Relaxed crystal structures

ScGeS3 (R-3), relaxed in r2SCAN+rVV10:
{"group": "R-3", "cell": {"a": 6.306, "c": 18.911}, "sites": [["Sc", "6c", 0, 0, 0.3341], ["Ge", "6c", 0, 0, 0.0615], ["S", "18f", -0.0017, 0.3462, 0.0853]]}

LiScGeS4 (Pnma), relaxed in r2SCAN+rVV10:
{"group": "Pnma", "cell": {"a": 12.762, "b": 7.39, "c": 6.053}, "sites": [["Li", "4a", 0, 0, 0], ["Sc", "4c", 0.2321, 0.25, 0.5049], ["Ge", "4c", 0.4124, 0.25, 0.0744], ["S", "4c", 0.4084, 0.25, 0.7166], ["S", "4c", 0.5683, 0.25, 0.2301], ["S", "8d", 0.3276, 0.0215, 0.2436]]}

NaScGeS4 (Pnma), relaxed in r2SCAN+rVV10:
{"group": "Pnma", "cell": {"a": 13.062, "b": 7.546, "c": 6.236}, "sites": [["Na", "4a", 0, 0, 0], ["Sc", "4c", 0.2281, 0.25, 0.5045], ["Ge", "4c", 0.402, 0.25, 0.0686], ["S", "4c", 0.3941, 0.25, 0.7215], ["S", "4c", 0.56, 0.25, 0.193], ["S", "8d", 0.3184, 0.0289, 0.2348]]}

NaScGe2S6 (C2/c), relaxed in r2SCAN+rVV10:
{"group": "C2/c", "cell": {"a": 12.547, "b": 10.903, "c": 6.65, "beta": 107.66}, "sites": [["Na", "4e", 0, 0.3134, 0.25], ["Sc", "4e", 0, 0.8902, 0.25], ["Ge", "8f", 0.2894, 0.0908, 0.239], ["S", "8f", 0.1053, 0.0841, 0.1463], ["S", "8f", 0.3512, 0.2731, 0.3509], ["S", "8f", 0.3738, 0.0446, 0.9965]]}

CsScGeS4 (I222), relaxed in r2SCAN+rVV10:
{"group": "I222", "cell": {"a": 8.542, "b": 8.507, "c": 6.092}, "sites": [["Cs", "2b", 0.5, 0, 0], ["Sc", "2a", 0, 0, 0], ["Ge", "2c", 0, 0, 0.5], ["S", "8k", 0.1484, 0.1453, 0.2772]]}

CsScGeSe4 (I-4), relaxed in r2SCAN+rVV10:
{"group": "I-4", "cell": {"a": 8.58, "c": 6.162}, "sites": [["Cs", "2a", 0, 0, 0], ["Sc", "2c", 0, 0.5, 0.25], ["Ge", "2d", 0, 0.5, 0.75], ["Se", "8g", 0.1126, 0.3058, 0.5251]]}

NaScGeS4 (Pnma), relaxed in r2SCAN+rVV10:
{"group": "Pnma", "cell": {"a": 13.803, "b": 7.686, "c": 6.037}, "sites": [["Sc", "4a", 0, 0, 0], ["Na", "4c", 0.2365, 0.25, 0.5009], ["Ge", "4c", 0.4215, 0.25, 0.0998], ["S", "4c", 0.416, 0.25, 0.7334], ["S", "4c", 0.5695, 0.25, 0.2619], ["S", "8d", 0.3531, 0.0167, 0.2435]]}

NaScGeS4 (C2/m), relaxed in r2SCAN+rVV10:
{"group": "C2/m", "cell": {"a": 11.732, "b": 7.683, "c": 7.231, "beta": 91.08}, "sites": [["Na", "2c", 0, 0, 0.5], ["Na", "2d", 0, 0.5, 0.5], ["Sc", "4g", 0, 0.2565, 0], ["Ge", "4i", 0.298, 0, 0.1597], ["S", "4i", 0.108, 0, 0.1691], ["S", "4i", 0.3663, 0, 0.8733], ["S", "8j", 0.3721, 0.2367, 0.2837]]}

LiScGeS4 (Pnma), relaxed in r2SCAN+rVV10:
{"group": "Pnma", "cell": {"a": 12.812, "b": 7.542, "c": 5.997}, "sites": [["Sc", "4a", 0, 0, 0], ["Li", "4c", 0.2353, 0.25, 0.5028], ["Ge", "4c", 0.4129, 0.25, 0.0985], ["S", "4c", 0.408, 0.25, 0.7296], ["S", "4c", 0.5743, 0.25, 0.2524], ["S", "8d", 0.3388, 0.0142, 0.2467]]}

LiScGeS4 (P4122), relaxed in r2SCAN+rVV10:
{"group": "P4_122", "cell": {"a": 7.378, "c": 10.099}, "sites": [["Sc", "4a", 0, 0.2518, 0], ["Ge", "4b", 0.5, 0.2565, 0], ["Li", "4c", 0.2499, 0.2499, 0.375], ["S", "8d", 0.9717, 0.265, 0.2538], ["S", "8d", 0.5118, 0.264, 0.2361]]}

LiScGeS4 (Cmcm), relaxed in r2SCAN+rVV10:
{"group": "Cmcm", "cell": {"a": 6.947, "b": 10.768, "c": 7.673}, "sites": [["Sc", "4a", 0, 0, 0], ["Ge", "4c", 0, 0.3419, 0.25], ["Li", "4c", 0, 0.6477, 0.25], ["S", "8f", 0, 0.2337, 0.0122], ["S", "8g", 0.2435, 0.4856, 0.25]]}
